Relaxed crystal structures

Ba3GeO (R-3c), relaxed in r2SCAN:
{"group": "R-3c", "cell": {"a": 7.629, "c": 18.435}, "sites": [["Ba", "18e", 0.4341, 0, 0.25], ["Ge", "6a", 0, 0, 0.25], ["O", "6b", 0, 0, 0]]}

Pt3CuB (R3c), relaxed in r2SCAN:
{"group": "R3c", "cell": {"a": 6.217, "c": 12.015}, "sites": [["Cu", "6a", 0, 0, 0.285], ["B", "6a", 0, 0, -0.0279], ["Pt", "18b", 0.0674, 0.2945, 0.0977]]}

Pt4B (R3c), relaxed in r2SCAN:
{"group": "R3c", "cell": {"a": 6.455, "c": 11.748}, "sites": [["Pt", "6a", 0, 0, 0.285], ["B", "6a", 0, 0, -0.0361], ["Pt", "18b", 0.0574, 0.2785, 0.0884]]}
